Relaxed structures: Pb(001) on LaScO3(001) (orthorhombic perovskite structure)

The metal film is strained to fit the substrate, and the learned potential PET-MAD placed it. DFT then relaxed the substrate's upper half and the film's two nearest planes, with the rest of the film rigid.

The interface (24 La, 72 O, 48 Pb and 24 Sc atoms), relaxed in r2SCAN+rVV10:
168
Lattice="5.7757 8.0714 0 -11.5515 8.0714 0 0 0 31.7517" pbc="T T F"
O -2.062 4.114 5.5
O -7.839 8.003 5.502
O -2.063 8.003 5.502
O 3.713 8.003 5.502
O -7.838 12.186 5.5
O -2.062 12.186 5.5
O 0.271 2.022 5.806
O -5.505 10.094 5.806
O 0.271 10.094 5.806
La -8.867 10.095 6.149
La -3.091 10.095 6.149
La 2.684 10.095 6.149
La -3.079 6.058 6.321
La 2.697 6.058 6.321
La -3.079 14.129 6.321
Sc -0.246 3.96 6.371
Sc -6.022 8.155 6.372
Sc -0.246 8.155 6.372
Sc 5.529 8.155 6.372
Sc -6.022 12.032 6.371
Sc -0.246 12.032 6.371
O -5.626 6.058 6.53
O 0.149 6.058 6.53
O -5.627 14.13 6.53
O -4.145 3.757 7.514
O 1.631 3.757 7.514
O -9.921 8.366 7.516
O -4.145 8.366 7.516
O 1.63 8.366 7.516
O -4.145 11.828 7.514
O -1.11 3.684 8.126
O -6.885 8.428 8.128
O -1.109 8.428 8.128
O 4.667 8.428 8.128
O -6.886 11.755 8.126
O -1.11 11.755 8.126
O -8.427 6.056 8.607
O -2.651 6.056 8.607
O 3.124 6.056 8.607
La 0.253 2.021 9.157
Sc -2.899 4.042 9.165
Sc 2.877 4.042 9.165
La -5.967 6.056 9.18
La -0.191 6.056 9.18
Sc -8.675 8.07 9.166
Sc -2.899 8.07 9.166
Sc 2.876 8.07 9.166
La -5.522 10.093 9.157
La 0.253 10.093 9.157
Sc -2.899 12.114 9.165
La -5.967 14.127 9.18
O -8.848 10.092 9.693
O -3.073 10.092 9.693
O 2.703 10.092 9.693
O -4.596 4.453 10.339
O 1.18 4.453 10.339
O -10.371 7.654 10.339
O -4.596 7.654 10.339
O 1.18 7.654 10.339
O -4.596 12.525 10.339
O -7.473 7.639 10.85
O -7.471 12.547 10.847
O -1.693 4.476 10.851
O -1.699 7.633 10.863
O 4.08 7.64 10.851
O -1.699 12.542 10.855
O -0.19 2.025 11.499
O -5.949 10.086 11.503
O -0.204 10.087 11.511
Sc -0.004 0.005 12.03
La -2.623 2.026 12.045
Sc -0.002 4.05 12.036
La -3.1 6.044 11.996
La 2.687 6.061 11.993
Sc -5.789 8.064 12.024
Sc -0.009 8.063 12.038
La -8.402 10.095 12.035
Sc -5.788 12.118 12.028
Sc -0.013 12.102 12.027
La -3.111 14.127 11.981
La -2.649 10.082 12.059
O -5.583 6.049 12.58
O 0.228 6.057 12.612
O -5.567 14.129 12.586
O -3.971 3.723 13.038
O -9.741 8.417 13.04
O 1.804 8.4 13.04
O -3.978 11.776 13.033
O 1.802 3.695 13.055
O -3.983 8.377 13.057
O -1.215 3.741 13.706
O -6.993 8.381 13.718
O -1.202 8.372 13.743
O 4.56 8.394 13.698
O -7.018 11.747 13.679
O -1.209 11.821 13.742
O -8.555 6.063 14.543
O -2.715 6.04 14.557
O 3.061 6.062 14.571
Sc -3.087 3.969 14.788
Sc 2.692 3.999 14.793
La -6.061 6.021 14.832
Sc -8.878 8.138 14.805
Sc -3.102 8.096 14.805
Sc 2.697 8.152 14.772
Sc -3.146 12.055 14.811
La -0.205 6.054 14.909
La -5.946 14.175 14.89
La -0.198 2.045 15.102
La -5.917 10.104 15.053
La -0.284 10.085 15.139
O -2.77 10.079 15.246
O -2.671 2.023 15.303
O -8.429 10.102 15.429
O -4.908 4.122 15.71
O 0.896 4.15 15.698
O -4.913 7.916 15.722
O -10.673 8.027 15.679
O -4.942 12.218 15.664
O 0.909 8.017 15.762
Pb -8.776 9.952 17.971
Pb -4.606 3.947 18.145
Pb -5.008 7.403 18.112
Pb 1.606 8.557 18.152
Pb -1.326 4.499 18.297
Pb 2.222 5.163 18.316
Pb -8.314 6.679 18.264
Pb -1.721 7.884 18.348
Pb -2.047 11.362 18.424
Pb -0.804 1.148 18.484
Pb -6.067 13.991 18.537
Pb -5.611 10.637 18.558
Pb 0.72 3.311 20.666
Pb -6.46 5.264 20.745
Pb -3.072 5.888 20.746
Pb 0.262 6.666 20.669
Pb -10.31 7.947 20.702
Pb -3.557 9.225 20.748
Pb -2.628 2.569 20.787
Pb 3.604 7.269 20.846
Pb -6.994 8.571 20.764
Pb -4.055 12.611 20.773
Pb -0.184 10.012 20.852
Pb -7.498 11.968 20.855
Pb -0.712 1.205 23.503
Pb -4.563 3.896 23.503
Pb -1.193 4.568 23.503
Pb 2.176 5.241 23.503
Pb -8.413 6.586 23.503
Pb -5.044 7.259 23.503
Pb -1.675 7.931 23.503
Pb 1.694 8.604 23.503
Pb -8.894 9.949 23.503
Pb -5.525 10.622 23.503
Pb -2.156 11.294 23.503
Pb -6.006 13.985 23.503
Pb -2.637 2.551 25.98
Pb 0.732 3.223 25.98
Pb -6.488 5.241 25.98
Pb -3.119 5.914 25.98
Pb 0.251 6.586 25.98
Pb 3.62 7.259 25.98
Pb -10.338 7.931 25.98
Pb -6.969 8.604 25.98
Pb -3.6 9.277 25.98
Pb -0.231 9.949 25.98
Pb -7.45 11.967 25.98
Pb -4.081 12.64 25.98

The substrate's slab alone (24 La, 72 O and 24 Sc atoms), relaxed in r2SCAN+rVV10:
120
Lattice="5.7757 8.0714 0 -11.5515 8.0714 0 0 0 31.7517" pbc="T T F"
O -2.062 4.114 5.5
O -7.839 8.003 5.502
O -2.063 8.003 5.502
O 3.713 8.003 5.502
O -7.838 12.186 5.5
O -2.062 12.186 5.5
O 0.271 2.022 5.806
O -5.505 10.094 5.806
O 0.271 10.094 5.806
La -8.867 10.095 6.149
La -3.091 10.095 6.149
La 2.684 10.095 6.149
La -3.079 6.058 6.321
La 2.697 6.058 6.321
La -3.079 14.129 6.321
Sc -0.246 3.96 6.371
Sc -6.022 8.155 6.372
Sc -0.246 8.155 6.372
Sc 5.529 8.155 6.372
Sc -6.022 12.032 6.371
Sc -0.246 12.032 6.371
O -5.626 6.058 6.531
O 0.149 6.058 6.531
O -5.627 14.13 6.531
O -4.145 3.757 7.514
O 1.631 3.757 7.514
O -9.921 8.366 7.516
O -4.145 8.366 7.516
O 1.63 8.366 7.516
O -4.145 11.828 7.514
O -1.11 3.684 8.126
O -6.885 8.428 8.128
O -1.109 8.428 8.128
O 4.667 8.428 8.128
O -6.886 11.755 8.126
O -1.11 11.755 8.126
O -8.427 6.056 8.607
O -2.651 6.056 8.607
O 3.124 6.056 8.607
La 0.253 2.021 9.157
Sc -2.899 4.042 9.165
Sc 2.877 4.042 9.165
La -5.967 6.056 9.18
La -0.191 6.056 9.18
Sc -8.675 8.07 9.166
Sc -2.899 8.07 9.166
Sc 2.876 8.07 9.166
La -5.522 10.093 9.157
La 0.253 10.093 9.157
Sc -2.899 12.114 9.165
La -5.967 14.127 9.18
O -8.848 10.092 9.693
O -3.073 10.092 9.693
O 2.703 10.092 9.693
O -4.596 4.453 10.339
O 1.18 4.453 10.339
O -10.371 7.654 10.339
O -4.596 7.654 10.339
O 1.18 7.654 10.339
O -4.596 12.525 10.339
O -1.699 4.5 10.844
O -7.476 7.611 10.845
O -1.7 7.611 10.845
O 4.076 7.611 10.845
O -7.475 12.572 10.844
O -1.699 12.572 10.844
O -0.204 2.019 11.5
O -5.98 10.091 11.5
O -0.204 10.091 11.5
Sc -0.02 4.046 12.024
La -3.081 6.055 12.012
La 2.694 6.055 12.012
Sc -5.795 8.064 12.024
Sc -0.02 8.064 12.024
Sc 5.756 8.064 12.024
Sc -5.795 12.118 12.024
Sc -0.02 12.118 12.024
La -3.081 14.127 12.012
La -2.646 2.02 12.051
La -8.422 10.092 12.051
La -2.646 10.092 12.051
O -5.537 6.055 12.599
O 0.239 6.055 12.599
O -5.537 14.127 12.599
O -4.014 3.674 13.074
O 1.761 3.674 13.074
O -9.79 8.436 13.073
O -4.014 8.436 13.073
O 1.762 8.436 13.073
O -4.014 11.745 13.074
O -1.278 3.746 13.662
O -7.053 8.363 13.664
O -1.277 8.363 13.664
O 4.498 8.363 13.664
O -7.054 11.817 13.662
O -1.278 11.817 13.662
O -8.521 6.055 14.688
O -2.745 6.055 14.688
O 3.031 6.055 14.688
Sc -3.146 3.959 14.826
Sc 2.63 3.959 14.826
Sc -8.921 8.152 14.826
Sc -3.146 8.152 14.826
Sc 2.63 8.152 14.826
Sc -3.146 12.03 14.826
La -5.974 6.056 14.879
La -0.198 6.056 14.879
La -5.974 14.127 14.879
La -0.209 2.019 15.023
La -5.985 10.091 15.023
La -0.209 10.091 15.023
O -2.622 2.019 15.382
O -8.398 10.091 15.382
O -2.622 10.091 15.382
O -4.965 4.107 15.689
O 0.811 4.107 15.689
O -10.74 8.003 15.69
O -4.964 8.003 15.69
O 0.812 8.003 15.69
O -4.965 12.178 15.689

The strained film alone (48 Pb atoms), relaxed in r2SCAN+rVV10:
48
Lattice="5.7757 8.0714 0 -11.5515 8.0714 0 0 0 31.7517" pbc="T T F"
Pb -0.746 1.12 17.807
Pb -4.597 3.81 17.807
Pb -1.228 4.483 17.807
Pb 2.141 5.156 17.807
Pb -8.448 6.501 17.807
Pb -5.078 7.173 17.807
Pb -1.709 7.846 17.807
Pb 1.66 8.519 17.807
Pb -8.929 9.864 17.807
Pb -5.56 10.536 17.807
Pb -2.19 11.209 17.807
Pb -6.041 13.9 17.807
Pb -2.671 2.466 20.16
Pb 0.698 3.139 20.16
Pb -6.522 5.156 20.16
Pb -3.153 5.829 20.16
Pb 0.216 6.502 20.16
Pb 3.586 7.174 20.16
Pb -10.372 7.847 20.16
Pb -7.003 8.519 20.16
Pb -3.634 9.192 20.16
Pb -0.265 9.865 20.16
Pb -7.485 11.883 20.16
Pb -4.115 12.555 20.16
Pb -0.745 1.122 22.903
Pb -4.596 3.813 22.903
Pb -1.226 4.486 22.903
Pb 2.143 5.158 22.903
Pb -8.446 6.503 22.903
Pb -5.077 7.176 22.903
Pb -1.708 7.849 22.903
Pb 1.661 8.521 22.903
Pb -8.927 9.866 22.903
Pb -5.558 10.539 22.903
Pb -2.189 11.212 22.903
Pb -6.04 13.902 22.903
Pb -2.67 2.468 25.38
Pb 0.699 3.14 25.38
Pb -6.521 5.158 25.38
Pb -3.152 5.831 25.38
Pb 0.218 6.503 25.38
Pb 3.587 7.176 25.38
Pb -10.371 7.849 25.38
Pb -7.002 8.521 25.38
Pb -3.633 9.194 25.38
Pb -0.264 9.866 25.38
Pb -7.483 11.884 25.38
Pb -4.114 12.557 25.38
